Relaxed structures from a DFT study of these cases:
- H2 adsorbed on a full inhibitor layer of trimethoxy(phenyl)silane (bound by SiPh(OMe)3 + H* → SiC8H11O2* + CH4O; 2.1 per nm²) on amorphous SiO2 with 4.1 OH per nm²
- the reaction C8H11O2Si* + H2 → C8H12O2Si + H* at a full inhibitor layer of trimethoxy(phenyl)silane (bound by SiPh(OMe)3 + H* → SiC8H11O2* + CH4O; 2.1 per nm²) on amorphous SiO2 with 4.1 OH per nm²

They can include metastable forms and reference structures, such as a clean host or a free molecule. Learned potentials proposed many of the starting structures, and made any amorphous part.

A slab (C24H42O66Si32), relaxed in r2SCAN+rVV10 with the first 34 atoms held:
164
Lattice="12.0481 0 0 -0.1842 12.0409 0 0 0 32.5" pbc="T T F"
H 6.495 8.504 6
H 1.397 2.37 6.221
H 5.891 4.253 6.189
H 11.44 11.547 6.236
O 0.269 11.591 6.618
O 0.771 2.226 6.933
O 8.161 3.645 7.092
H 10.633 4.226 7.212
Si 6.606 3.958 7.436
Si 6.571 8.685 7.449
Si 0.771 0.764 7.654
O 7.192 10.182 7.744
H 2.94 4.14 7.884
Si 9.444 3.98 8.027
O 5.941 2.668 8.148
O 7.549 7.546 8.092
O 5.076 8.57 8.086
O 2.237 0.405 8.21
O 6.488 5.182 8.481
O 9.145 0.083 8.704
O 11.695 0.874 8.784
O 9.067 5.368 8.81
O 3.884 10.753 8.875
O 9.703 2.679 8.951
Si 7.654 6.183 8.968
Si 7.948 10.878 9.001
Si 3.326 0.06 9.347
Si 10.2 1.178 9.301
Si 4.285 9.267 9.312
O 8.806 9.659 9.647
O 2.968 8.441 9.835
O 6.863 11.426 10.101
O 5.329 9.28 10.562
O 2.308 11.819 10.685
Si 3.008 4.295 9.33
O 3.016 5.892 9.461
O 4.47 1.164 9.66
Si 5.361 2.516 9.664
O 4.373 3.742 9.99
O 1.793 3.603 10.156
O 7.305 6.463 10.516
Si 2.854 7.022 10.57
O 6.528 2.635 10.792
O 10.347 1.098 10.905
Si 9.185 9.472 11.217
O 1.41 6.794 11.274
O 10.678 9.995 11.464
O 11.726 3.271 11.572
O 4.134 7.034 11.58
Si 1.292 3.316 11.672
O 9.001 7.963 11.745
Si 7.097 11.495 11.707
O 9.037 3.166 11.775
Si 10.447 2.355 11.938
Si 4.98 8.397 11.919
O 7.946 0.871 12.035
Si 7.595 2.444 12
Si 7.667 7.064 11.964
Si 2 0.293 12.131
O 8.162 10.358 12.102
O 1.968 1.929 12.221
O 0.309 11.832 12.328
O 6.406 7.941 12.526
O 1.689 4.581 12.646
Si 1.159 6.128 12.734
O 5.85 11.338 12.727
Si 11.423 10.602 12.76
O 3.994 9.259 12.863
O 7.98 5.898 13.019
O 11.686 6.164 13.302
O 0.29 9.377 13.284
O 2.728 11.614 13.268
O 10.749 1.804 13.424
O 7.058 2.789 13.491
H 4.348 5.687 13.615
O 1.925 7.173 13.732
O 10.343 11.221 13.812
Si 3.366 10.28 13.951
Si 1.143 8.487 14.335
Si 5.933 11.34 14.382
Si 10.257 0.665 14.456
O 9.323 4.213 14.477
Si 8.571 5.65 14.502
H 4.997 4.391 14.637
C 4.343 5.27 14.621
H 7.988 10.419 14.554
O 8.695 0.95 14.736
Si 7.37 1.894 14.842
O 6.158 0.814 14.922
H 3.331 4.963 14.885
Si 11.271 6.534 14.852
O 9.68 6.792 14.886
O 2.291 9.482 14.879
O 7.104 10.377 14.931
O 4.542 10.739 14.943
H 1.051 2.943 15.004
H 9.943 4.044 15.194
O 0.04 7.861 15.35
O 4.773 6.275 15.55
H 2.699 2.566 15.553
O 7.394 5.735 15.579
O 11.075 0.79 15.84
O 11.657 5.29 15.803
C 1.683 2.788 15.883
O 7.477 2.73 16.191
H 1.514 11.727 16.201
H 5.324 8.87 16.373
H 1.29 1.952 16.46
Si 6.079 6.012 16.476
H 6.831 3.374 16.552
O 1.731 3.962 16.698
O 10.37 10.495 16.722
H 2.68 6.714 16.917
H 9.309 8.782 17.083
Si 0.413 4.79 17.151
H 1.285 10.268 17.191
C 1.407 11.352 17.224
Si 10.865 11.961 17.236
O 5.943 4.586 17.295
C 5.84 8.702 17.31
H 8.143 0.147 17.373
H 9.456 3.337 17.504
H 3.902 4.242 17.588
C 6.29 7.419 17.637
C 10.065 9.395 17.577
H 9.759 5.083 17.682
H 10.961 8.795 17.75
C 2.094 6.987 17.791
H 2.317 11.59 17.778
O 11.422 3.826 17.943
H 5.707 10.76 17.895
O 0.307 11.967 17.887
C 10.023 4.087 18.059
C 4.83 4.315 18.158
C 0.977 6.224 18.162
H 3.342 8.672 18.237
C 6.052 9.77 18.173
C 8.532 0.574 18.293
C 9.913 0.604 18.518
C 2.473 8.097 18.534
H 9.664 9.735 18.537
H 5.028 3.368 18.659
H 4.729 5.103 18.908
C 6.954 7.232 18.857
H 6.579 1.069 19.031
H 9.739 4.024 19.11
H 7.31 6.243 19.131
C 7.645 1.086 19.232
C 0.26 6.606 19.302
C 6.708 9.569 19.382
H 11.45 6.023 19.618
C 10.381 1.139 19.725
C 7.157 8.297 19.725
C 1.74 8.469 19.657
H 11.448 1.172 19.911
C 0.634 7.722 20.043
H 6.882 10.405 20.049
H 2.033 9.342 20.229
C 8.126 1.614 20.424
C 9.495 1.633 20.673
H 7.668 8.139 20.668
H 0.064 8.007 20.92
H 7.434 2.009 21.16
H 9.87 2.042 21.604

A slab (C24H44O66Si32), relaxed in r2SCAN+rVV10 with the first 34 atoms held:
166
Lattice="12.0481 0 0 -0.1842 12.0409 0 0 0 32.5" pbc="T T F"
H 6.495 8.504 6
H 1.397 2.37 6.221
H 5.891 4.253 6.189
H 11.44 11.547 6.236
O 0.269 11.591 6.618
O 0.771 2.226 6.933
O 8.161 3.645 7.092
H 10.633 4.226 7.212
Si 6.606 3.958 7.436
Si 6.571 8.685 7.449
Si 0.771 0.764 7.654
O 7.192 10.182 7.744
H 2.94 4.14 7.884
Si 9.444 3.98 8.027
O 5.941 2.668 8.148
O 7.549 7.546 8.092
O 5.076 8.57 8.086
O 2.237 0.405 8.21
O 6.488 5.182 8.481
O 9.145 0.083 8.704
O 11.695 0.874 8.784
O 9.067 5.368 8.81
O 3.884 10.753 8.875
O 9.703 2.679 8.951
Si 7.654 6.183 8.968
Si 7.948 10.878 9.001
Si 3.326 0.06 9.347
Si 10.2 1.178 9.301
Si 4.285 9.267 9.312
O 8.806 9.659 9.647
O 2.968 8.441 9.835
O 6.863 11.426 10.101
O 5.329 9.28 10.562
O 2.308 11.819 10.685
Si 3.009 4.294 9.33
O 3.015 5.89 9.462
O 4.47 1.163 9.66
Si 5.362 2.515 9.665
O 4.375 3.743 9.991
O 1.796 3.598 10.154
O 7.302 6.464 10.514
Si 2.853 7.022 10.569
O 6.528 2.63 10.796
O 10.348 1.098 10.905
Si 9.184 9.471 11.218
O 1.409 6.794 11.274
O 10.674 9.996 11.47
O 11.727 3.272 11.571
O 4.134 7.034 11.579
Si 1.294 3.314 11.67
O 8.999 7.962 11.746
Si 7.094 11.495 11.707
O 9.037 3.163 11.775
Si 10.449 2.354 11.938
Si 4.979 8.397 11.919
O 7.946 0.867 12.045
Si 7.596 2.442 12.005
Si 7.666 7.063 11.963
Si 1.999 0.29 12.132
O 8.156 10.354 12.104
O 1.965 1.926 12.221
O 0.309 11.826 12.333
O 6.406 7.94 12.526
O 1.697 4.58 12.642
Si 1.164 6.126 12.733
O 5.843 11.338 12.721
Si 11.418 10.601 12.767
O 3.994 9.257 12.866
O 7.981 5.893 13.012
O 11.693 6.15 13.308
O 0.278 9.371 13.294
O 2.729 11.612 13.267
O 10.753 1.803 13.421
O 7.062 2.79 13.497
H 4.357 5.731 13.609
O 1.927 7.175 13.729
O 10.335 11.222 13.817
Si 3.366 10.278 13.953
Si 1.141 8.485 14.339
H 7.96 10.356 14.449
Si 5.934 11.337 14.376
Si 10.266 0.669 14.463
O 9.327 4.206 14.473
Si 8.575 5.644 14.494
H 5.008 4.437 14.632
C 4.354 5.317 14.616
O 8.712 0.971 14.76
O 6.169 0.808 14.92
Si 7.373 1.897 14.851
H 0.999 2.966 14.931
H 3.344 5.011 14.885
Si 11.272 6.525 14.855
O 9.681 6.789 14.877
O 2.288 9.482 14.88
O 7.115 10.377 14.908
O 4.543 10.74 14.943
H 9.98 4.063 15.167
H 2.698 2.645 15.343
O 0.048 7.845 15.355
O 4.79 6.324 15.541
O 7.396 5.722 15.568
O 11.112 0.794 15.829
C 1.703 2.818 15.755
O 11.635 5.279 15.813
O 7.455 2.73 16.204
H 1.75 11.807 16.228
H 1.386 1.954 16.338
H 5.305 8.909 16.439
H 6.814 3.386 16.549
Si 6.091 6.039 16.467
O 1.766 3.972 16.596
O 10.635 10.466 16.741
H 2.659 6.742 16.853
Si 0.448 4.759 17.12
H 9.676 8.7 17.124
H 1.479 10.378 17.248
Si 11.016 11.975 17.226
H 8.287 0.249 17.324
O 5.931 4.618 17.291
C 5.879 8.729 17.34
C 1.596 11.463 17.256
H 9.563 3.284 17.353
H 3.9 4.277 17.631
C 6.353 7.443 17.619
C 10.376 9.374 17.621
O 0.65 0.054 17.847
H 9.803 4.986 17.817
C 2.104 6.975 17.758
H 11.301 8.836 17.838
H 2.477 11.724 17.844
O 11.504 3.758 17.924
C 10.093 3.951 18.035
H 5.789 10.78 17.96
C 4.836 4.378 18.183
C 1.022 6.175 18.152
H 3.336 8.672 18.206
C 6.149 9.785 18.201
C 8.672 0.581 18.283
C 10.049 0.552 18.531
C 2.492 8.069 18.521
H 9.925 9.715 18.558
H 5.046 3.453 18.72
C 7.099 7.242 18.788
H 4.744 5.196 18.903
H 6.72 1.066 19.029
H 7.476 6.252 19.022
H 9.79 3.705 19.053
C 7.782 1.034 19.248
C 0.351 6.5 19.336
C 6.885 9.569 19.36
H 11.57 5.884 19.67
C 7.358 8.295 19.656
C 1.803 8.385 19.687
C 10.509 0.971 19.785
H 11.573 0.963 19.989
H 7.103 10.397 20.025
C 0.734 7.598 20.098
H 2.104 9.244 20.277
C 8.254 1.437 20.492
H 7.934 8.125 20.558
C 9.619 1.402 20.761
H 7.637 4.376 20.959
H 0.2 7.838 21.01
H 7.207 4.937 21.188
H 7.559 1.775 21.252
H 9.988 1.717 21.73

A slab (C24H44O66Si32), relaxed in r2SCAN+rVV10 with the first 34 atoms held:
166
Lattice="12.0481 0 0 -0.1842 12.0409 0 0 0 32.5" pbc="T T F"
H 6.495 8.504 6
H 1.397 2.37 6.221
H 5.891 4.253 6.189
H 11.44 11.547 6.236
O 0.269 11.591 6.618
O 0.771 2.226 6.933
O 8.161 3.645 7.092
H 10.633 4.226 7.212
Si 6.606 3.958 7.436
Si 6.571 8.685 7.449
Si 0.771 0.764 7.654
O 7.192 10.182 7.744
H 2.94 4.14 7.884
Si 9.444 3.98 8.027
O 5.941 2.668 8.148
O 7.549 7.546 8.092
O 5.076 8.57 8.086
O 2.237 0.405 8.21
O 6.488 5.182 8.481
O 9.145 0.083 8.704
O 11.695 0.874 8.784
O 9.067 5.368 8.81
O 3.884 10.753 8.875
O 9.703 2.679 8.951
Si 7.654 6.183 8.968
Si 7.948 10.878 9.001
Si 3.326 0.06 9.347
Si 10.2 1.178 9.301
Si 4.285 9.267 9.312
O 8.806 9.659 9.647
O 2.968 8.441 9.835
O 6.863 11.426 10.101
O 5.329 9.28 10.562
O 2.308 11.819 10.685
Si 3.008 4.294 9.33
O 3.008 5.89 9.469
O 4.471 1.164 9.66
Si 5.363 2.516 9.667
O 4.376 3.744 9.99
O 1.794 3.593 10.148
O 7.301 6.465 10.514
Si 2.849 7.025 10.575
O 6.527 2.632 10.802
O 10.35 1.097 10.903
Si 9.18 9.472 11.219
O 1.406 6.803 11.283
O 10.668 10.003 11.466
O 11.729 3.271 11.574
O 4.131 7.037 11.583
Si 1.296 3.314 11.667
O 8.995 7.963 11.75
Si 7.09 11.5 11.706
O 9.042 3.164 11.777
Si 10.452 2.351 11.938
Si 4.975 8.4 11.921
O 7.955 0.867 12.036
Si 7.601 2.44 12.006
Si 7.66 7.063 11.964
Si 2.003 0.293 12.131
O 8.15 10.354 12.106
O 1.971 1.929 12.218
O 0.31 11.833 12.325
O 6.403 7.945 12.527
O 1.703 4.583 12.631
Si 1.165 6.125 12.74
O 5.838 11.356 12.721
Si 11.433 10.596 12.756
O 3.992 9.265 12.864
O 7.96 5.891 13.016
O 0.312 9.365 13.243
O 11.697 6.137 13.32
O 2.732 11.62 13.27
O 10.758 1.788 13.416
O 7.079 2.775 13.506
H 4.676 5.594 13.593
O 1.93 7.17 13.74
O 10.367 11.2 13.833
Si 3.369 10.284 13.957
Si 1.143 8.492 14.323
H 7.927 10.328 14.308
Si 5.934 11.339 14.378
Si 10.291 0.652 14.464
O 9.345 4.232 14.466
Si 8.569 5.656 14.494
C 4.422 5.24 14.593
H 3.349 5.086 14.667
O 8.734 0.94 14.755
H 0.82 3.054 14.833
H 4.927 4.282 14.765
O 9.661 6.827 14.841
O 6.187 0.805 14.939
Si 7.404 1.878 14.853
Si 11.25 6.551 14.851
O 2.282 9.492 14.876
O 7.142 10.385 14.863
O 4.546 10.742 14.946
H 2.566 2.774 14.997
H 9.896 4.041 15.233
O 0.022 7.881 15.323
C 1.635 2.908 15.549
O 7.417 5.73 15.597
O 4.801 6.224 15.565
O 11.146 0.802 15.82
O 11.583 5.346 15.869
H 1.422 2.024 16.146
H 2.297 0.01 16.209
O 7.535 2.715 16.202
H 7.634 8.42 16.298
O 1.785 4.043 16.402
Si 6.099 5.961 16.504
H 2.613 6.83 16.468
H 6.895 3.37 16.557
O 10.97 10.491 16.844
Si 0.532 4.823 17.071
H 1.741 10.588 17.144
Si 11.432 0.012 17.227
C 1.877 11.668 17.207
O 5.934 4.507 17.269
C 7.193 8.41 17.287
H 8.555 0.593 17.365
H 4.529 3.018 17.484
H 9.668 3.532 17.537
C 2.224 7.052 17.457
H 10.34 8.646 17.472
H 3.877 4.658 17.616
O 0.906 0.265 17.739
C 6.38 7.342 17.682
H 3.511 8.751 17.689
C 11.007 9.44 17.809
H 8.067 10.293 17.813
C 4.726 4.022 17.865
H -0.029 9.039 17.895
H 2.718 11.885 17.867
O 11.684 3.818 17.976
C 1.239 6.234 18.029
C 2.744 8.137 18.149
C 7.442 9.473 18.143
C 10.304 4.037 18.27
H 10.053 5.104 18.284
C 8.961 0.76 18.357
C 10.332 0.603 18.587
H 10.669 9.787 18.792
H 4.856 3.978 18.948
C 5.835 7.362 18.972
H 7.046 1.286 19.166
H 10.093 3.61 19.25
C 0.799 6.533 19.323
H 5.2 6.549 19.309
C 8.102 1.153 19.374
H 7.362 4.618 19.448
C 2.288 8.423 19.432
C 6.891 9.48 19.419
H 0.051 5.905 19.796
C 6.089 8.42 19.834
C 10.821 0.85 19.876
C 1.319 7.619 20.021
H 2.694 9.271 19.973
H 11.883 0.751 20.068
H 7.619 4.492 20.134
H 7.094 10.309 20.088
C 8.603 1.387 20.65
H 5.661 8.42 20.83
C 9.963 1.235 20.9
H 0.966 7.837 21.022
H 7.936 1.694 21.447
H 10.356 1.424 21.892

A slab (C24H42O66Si32), relaxed in r2SCAN+rVV10 with the first 34 atoms held:
164
Lattice="12.0481 0 0 -0.1842 12.0409 0 0 0 32.5" pbc="T T F"
H 6.495 8.504 6
H 1.397 2.37 6.221
H 5.891 4.253 6.189
H 11.44 11.547 6.236
O 0.269 11.591 6.618
O 0.771 2.226 6.933
O 8.161 3.645 7.092
H 10.633 4.226 7.212
Si 6.606 3.958 7.436
Si 6.571 8.685 7.449
Si 0.771 0.764 7.654
O 7.192 10.182 7.744
H 2.94 4.14 7.884
Si 9.444 3.98 8.027
O 5.941 2.668 8.148
O 7.549 7.546 8.092
O 5.076 8.57 8.086
O 2.237 0.405 8.21
O 6.488 5.182 8.481
O 9.145 0.083 8.704
O 11.695 0.874 8.784
O 9.067 5.368 8.81
O 3.884 10.753 8.875
O 9.703 2.679 8.951
Si 7.654 6.183 8.968
Si 7.948 10.878 9.001
Si 3.326 0.06 9.347
Si 10.2 1.178 9.301
Si 4.285 9.267 9.312
O 8.806 9.659 9.647
O 2.968 8.441 9.835
O 6.863 11.426 10.101
O 5.329 9.28 10.562
O 2.308 11.819 10.685
Si 3.008 4.295 9.33
O 3.016 5.891 9.46
O 4.47 1.163 9.66
Si 5.361 2.516 9.664
O 4.373 3.742 9.991
O 1.794 3.603 10.157
O 7.305 6.462 10.516
Si 2.854 7.022 10.569
O 6.529 2.635 10.791
O 10.348 1.098 10.905
Si 9.186 9.472 11.217
O 1.411 6.794 11.273
O 10.678 9.994 11.465
O 11.727 3.27 11.573
O 4.134 7.034 11.58
Si 1.292 3.315 11.673
O 9.001 7.963 11.746
Si 7.098 11.495 11.707
O 9.038 3.166 11.775
Si 10.448 2.354 11.939
Si 4.98 8.397 11.919
O 7.946 0.871 12.035
Si 7.596 2.444 11.999
Si 7.667 7.064 11.965
Si 2 0.293 12.131
O 8.163 10.358 12.102
O 1.968 1.929 12.222
O 0.309 11.832 12.328
O 6.406 7.941 12.526
O 1.688 4.581 12.647
Si 1.159 6.128 12.732
O 5.85 11.337 12.727
Si 11.423 10.602 12.76
O 3.994 9.259 12.863
O 7.979 5.899 13.021
O 11.685 6.167 13.298
O 0.291 9.377 13.285
O 2.728 11.613 13.268
O 10.748 1.803 13.425
O 7.057 2.79 13.49
H 4.351 5.702 13.624
O 1.924 7.172 13.732
O 10.343 11.221 13.813
Si 3.367 10.279 13.951
Si 1.143 8.487 14.334
Si 5.933 11.34 14.381
Si 10.256 0.664 14.457
O 9.322 4.211 14.476
Si 8.571 5.649 14.503
H 4.998 4.401 14.641
C 4.345 5.281 14.628
H 7.99 10.423 14.561
O 8.694 0.95 14.735
Si 7.368 1.894 14.84
Si 11.272 6.534 14.849
O 6.156 0.815 14.92
H 3.333 4.974 14.892
O 9.68 6.79 14.888
O 2.292 9.48 14.879
O 7.104 10.377 14.932
O 4.543 10.737 14.942
H 1.024 2.924 15.015
H 9.953 4.048 15.186
O 0.04 7.86 15.349
H 2.693 2.575 15.518
O 7.395 5.732 15.582
O 4.777 6.281 15.561
O 11.071 0.789 15.843
O 11.662 5.286 15.793
C 1.683 2.782 15.877
O 7.473 2.729 16.19
H 1.508 11.71 16.205
H 5.343 8.875 16.381
H 1.32 1.94 16.466
Si 6.084 6.013 16.484
H 6.828 3.372 16.553
O 1.735 3.957 16.688
O 10.345 10.499 16.724
H 2.697 6.702 16.92
Si 0.418 4.787 17.142
H 9.262 8.802 17.097
H 1.237 10.239 17.166
C 1.386 11.318 17.22
Si 10.854 11.96 17.238
O 5.946 4.588 17.305
C 5.859 8.704 17.318
H 8.136 0.175 17.383
H 9.465 3.34 17.472
H 3.913 4.215 17.604
C 6.303 7.42 17.645
C 10.041 9.398 17.577
H 9.764 5.085 17.663
H 10.931 8.781 17.722
C 2.103 6.981 17.787
H 2.297 11.521 17.784
O 11.425 3.828 17.937
H 5.74 10.764 17.901
O 0.298 11.949 17.887
C 10.024 4.087 18.037
C 4.837 4.323 18.174
C 0.981 6.223 18.151
H 3.35 8.667 18.236
C 6.08 9.772 18.179
C 8.531 0.605 18.298
C 9.912 0.617 18.522
C 2.477 8.095 18.527
H 9.671 9.736 18.55
H 5.051 3.396 18.706
H 4.719 5.133 18.898
C 6.968 7.231 18.864
H 6.587 1.147 19.026
H 9.728 4.017 19.084
H 7.319 6.239 19.139
C 7.652 1.146 19.229
C 0.251 6.615 19.28
C 6.739 9.569 19.385
H 11.436 6.035 19.59
C 1.731 8.476 19.639
C 10.389 1.157 19.723
C 7.18 8.296 19.73
H 11.456 1.175 19.91
C 0.619 7.734 20.017
H 6.92 10.406 20.05
H 2.019 9.352 20.209
C 8.142 1.684 20.413
C 9.511 1.68 20.664
H 7.695 8.137 20.671
H 0.039 8.027 20.885
H 7.458 2.108 21.139
H 9.894 2.096 21.588

A slab (C24H42O66Si32), relaxed in r2SCAN+rVV10 with the first 34 atoms held:
164
Lattice="12.0481 0 0 -0.1842 12.0409 0 0 0 32.5" pbc="T T F"
H 6.495 8.504 6
H 1.397 2.37 6.221
H 5.891 4.253 6.189
H 11.44 11.547 6.236
O 0.269 11.591 6.618
O 0.771 2.226 6.933
O 8.161 3.645 7.092
H 10.633 4.226 7.212
Si 6.606 3.958 7.436
Si 6.571 8.685 7.449
Si 0.771 0.764 7.654
O 7.192 10.182 7.744
H 2.94 4.14 7.884
Si 9.444 3.98 8.027
O 5.941 2.668 8.148
O 7.549 7.546 8.092
O 5.076 8.57 8.086
O 2.237 0.405 8.21
O 6.488 5.182 8.481
O 9.145 0.083 8.704
O 11.695 0.874 8.784
O 9.067 5.368 8.81
O 3.884 10.753 8.875
O 9.703 2.679 8.951
Si 7.654 6.183 8.968
Si 7.948 10.878 9.001
Si 3.326 0.06 9.347
Si 10.2 1.178 9.301
Si 4.285 9.267 9.312
O 8.806 9.659 9.647
O 2.968 8.441 9.835
O 6.863 11.426 10.101
O 5.329 9.28 10.562
O 2.308 11.819 10.685
Si 3.004 4.297 9.332
O 3.008 5.893 9.468
O 4.471 1.164 9.662
Si 5.36 2.518 9.663
O 4.371 3.744 9.99
O 1.791 3.602 10.158
O 7.309 6.464 10.517
Si 2.849 7.025 10.577
O 6.534 2.645 10.785
O 10.354 1.105 10.904
Si 9.195 9.476 11.213
O 1.41 6.795 11.291
O 10.688 10.002 11.444
O 11.733 3.271 11.588
O 4.133 7.036 11.584
Si 1.299 3.318 11.679
O 9.012 7.967 11.737
Si 7.107 11.494 11.708
O 9.044 3.171 11.799
Si 10.455 2.353 11.947
Si 4.983 8.396 11.918
O 7.963 0.872 12.002
Si 7.602 2.44 11.987
Si 7.677 7.072 11.961
Si 2.009 0.299 12.131
O 8.172 10.358 12.103
O 1.981 1.934 12.223
O 0.316 11.841 12.325
O 6.412 7.945 12.523
O 1.704 4.581 12.65
Si 11.444 10.595 12.739
Si 1.164 6.123 12.752
O 5.876 11.354 12.754
O 4.004 9.266 12.863
O 8.002 5.915 13.02
O 0.327 9.371 13.236
O 11.698 6.143 13.336
O 2.741 11.622 13.265
O 10.748 1.786 13.427
O 7.041 2.745 13.481
H 4.319 5.652 13.659
O 1.933 7.171 13.746
O 10.367 11.195 13.805
Si 3.368 10.283 13.949
Si 1.148 8.494 14.323
Si 10.261 0.635 14.444
Si 5.938 11.322 14.408
Si 8.559 5.699 14.523
O 9.289 4.26 14.621
O 8.684 0.895 14.69
H 4.943 4.34 14.678
C 4.295 5.223 14.66
H 7.999 10.419 14.652
Si 7.371 1.846 14.817
H 3.276 4.919 14.903
Si 11.276 6.547 14.879
O 9.686 6.829 14.872
O 2.289 9.493 14.874
O 6.156 0.793 14.982
O 7.092 10.347 14.966
O 4.54 10.729 14.95
H 0.956 2.961 15.21
O 0.027 7.908 15.333
H 9.032 3.756 15.409
O 7.364 5.833 15.579
O 4.711 6.212 15.609
H 2.61 2.569 15.736
O 11.035 0.757 15.851
O 11.703 5.373 15.879
O 7.579 2.75 16.126
C 1.602 2.809 16.08
H 1.4 11.707 16.245
H 5.284 8.833 16.388
H 6.917 3.362 16.527
Si 6.048 5.994 16.499
H 1.209 1.981 16.67
O 10.169 10.492 16.699
O 1.679 3.988 16.883
H 9.118 8.765 17.018
H 2.707 6.729 17.083
H 1.119 10.181 17.118
C 1.265 11.256 17.234
Si 10.741 11.921 17.238
O 5.999 4.53 17.269
Si 0.373 4.876 17.261
C 5.768 8.666 17.342
H 8.022 0.027 17.419
H 9.661 5.1 17.525
C 9.861 9.376 17.533
H 3.947 4.224 17.559
C 6.205 7.384 17.689
H 10.76 8.781 17.709
H 9.382 3.363 17.807
H 2.167 11.425 17.822
C 2.087 7.046 17.918
H 5.616 10.726 17.915
O 0.166 11.845 17.922
O 11.337 3.96 18.055
C 4.889 4.172 18.108
C 9.945 4.237 18.139
C 5.952 9.737 18.208
C 8.411 0.531 18.299
C 0.939 6.319 18.262
H 3.344 8.725 18.361
C 9.794 0.612 18.498
H 5.055 3.152 18.451
H 9.444 9.697 18.492
C 2.452 8.177 18.637
C 6.826 7.201 18.931
H 6.457 1.015 19.044
H 4.838 4.839 18.971
C 7.525 1.082 19.217
H 9.676 4.443 19.178
H 7.176 6.213 19.22
C 0.175 6.76 19.349
C 6.564 9.539 19.44
H 11.336 6.208 19.643
C 10.267 1.24 19.656
C 1.672 8.608 19.705
H 11.335 1.313 19.824
C 6.998 8.268 19.803
C 0.532 7.899 20.063
H 6.714 10.377 20.111
H 1.951 9.499 20.255
C 8.011 1.709 20.359
C 9.383 1.781 20.581
H 7.475 8.113 20.764
H -0.077 8.231 20.895
H 7.322 2.137 21.078
H 9.763 2.267 21.472

A slab (C16H32O64Si31), relaxed in r2SCAN+rVV10 with the first 34 atoms held:
143
Lattice="12.0481 0 0 -0.1842 12.0409 0 0 0 32.5" pbc="T T F"
H 6.495 8.504 6
H 1.397 2.37 6.221
H 5.891 4.253 6.189
H 11.44 11.547 6.236
O 0.269 11.591 6.618
O 0.771 2.226 6.933
O 8.161 3.645 7.092
H 10.633 4.226 7.212
Si 6.606 3.958 7.436
Si 6.571 8.685 7.449
Si 0.771 0.764 7.654
O 7.192 10.182 7.744
H 2.94 4.14 7.884
Si 9.444 3.98 8.027
O 5.941 2.668 8.148
O 7.549 7.546 8.092
O 5.076 8.57 8.086
O 2.237 0.405 8.21
O 6.488 5.182 8.481
O 9.145 0.083 8.704
O 11.695 0.874 8.784
O 9.067 5.368 8.81
O 3.884 10.753 8.875
O 9.703 2.679 8.951
Si 7.654 6.183 8.968
Si 7.948 10.878 9.001
Si 3.326 0.06 9.347
Si 10.2 1.178 9.301
Si 4.285 9.267 9.312
O 8.806 9.659 9.647
O 2.968 8.441 9.835
O 6.863 11.426 10.101
O 5.329 9.28 10.562
O 2.308 11.819 10.685
Si 3 4.297 9.329
O 3.009 5.893 9.464
O 4.471 1.164 9.662
Si 5.356 2.52 9.66
O 4.365 3.742 9.991
O 1.784 3.604 10.15
O 7.311 6.449 10.523
Si 2.848 7.025 10.572
O 6.532 2.656 10.779
O 10.351 1.105 10.905
Si 9.203 9.468 11.21
O 1.407 6.799 11.28
O 10.704 9.977 11.437
O 11.724 3.276 11.581
O 4.133 7.037 11.578
Si 1.291 3.322 11.671
O 9.01 7.958 11.729
Si 7.114 11.481 11.717
O 9.041 3.176 11.806
Si 10.451 2.355 11.941
Si 4.979 8.4 11.918
O 7.95 0.874 11.995
Si 7.598 2.441 11.977
Si 7.673 7.072 11.966
Si 2.005 0.3 12.128
O 8.196 10.363 12.092
O 1.966 1.934 12.214
O 0.321 11.823 12.318
O 6.407 7.947 12.521
O 1.691 4.585 12.639
Si 1.165 6.132 12.744
Si 11.447 10.579 12.735
O 5.909 11.322 12.793
O 3.99 9.269 12.855
O 7.991 5.931 13.053
O 11.702 6.172 13.332
O 0.306 9.352 13.268
O 2.742 11.632 13.26
O 10.739 1.799 13.429
H 4.333 5.612 13.424
O 7.039 2.755 13.472
O 1.951 7.175 13.729
O 10.375 11.198 13.79
Si 3.367 10.293 13.942
Si 1.167 8.484 14.331
Si 10.24 0.628 14.417
H 5.181 4.401 14.398
C 4.398 5.166 14.414
Si 5.952 11.31 14.453
Si 8.543 5.807 14.571
O 8.663 0.899 14.67
H 3.446 4.696 14.659
Si 7.35 1.845 14.802
O 9.262 4.372 14.825
O 9.701 6.92 14.834
Si 11.28 6.564 14.883
O 2.287 9.508 14.877
O 4.534 10.726 14.947
O 6.142 0.799 14.994
O 7.09 10.352 15.046
H 8.751 3.794 15.433
O 4.672 6.197 15.372
O 0.087 7.871 15.376
H 7.954 10.655 15.364
O 7.345 6.021 15.615
H 11.098 4.597 15.772
O 10.966 0.719 15.859
O 11.658 5.373 15.91
O 7.564 2.798 16.083
Si 5.926 6.052 16.383
H 4.605 8.697 16.448
H 6.876 3.394 16.475
O 9.447 10.67 16.62
H 1.06 11.425 16.677
H 8.288 9.028 17.033
O 5.892 4.555 17.105
H 10.042 8.76 17.166
H 0.353 9.862 17.154
Si 10.278 11.964 17.206
H 3.825 4.308 17.26
C 5.165 8.588 17.367
C 9.231 9.463 17.364
C 0.64 10.855 17.509
C 5.861 7.403 17.626
C 4.736 4.128 17.834
H 4.841 3.061 18.024
H 4.669 10.559 18.044
O 11.571 11.537 18.083
H 7.497 11.621 18.079
C 9.33 0.964 18.224
C 5.2 9.642 18.273
H 1.397 10.744 18.284
H 9.174 9.664 18.437
C 8.018 0.539 18.461
H 10.727 2.579 18.528
C 9.718 2.221 18.705
H 4.673 4.663 18.785
C 6.579 7.294 18.825
H 7.13 6.383 19.043
C 7.126 1.336 19.169
H 6.115 0.986 19.35
C 8.825 3.025 19.4
C 5.916 9.518 19.458
C 7.528 2.581 19.635
C 6.603 8.34 19.737
H 9.139 3.999 19.76
H 6.831 3.206 20.183
H 5.946 10.339 20.165
H 7.161 8.243 20.661
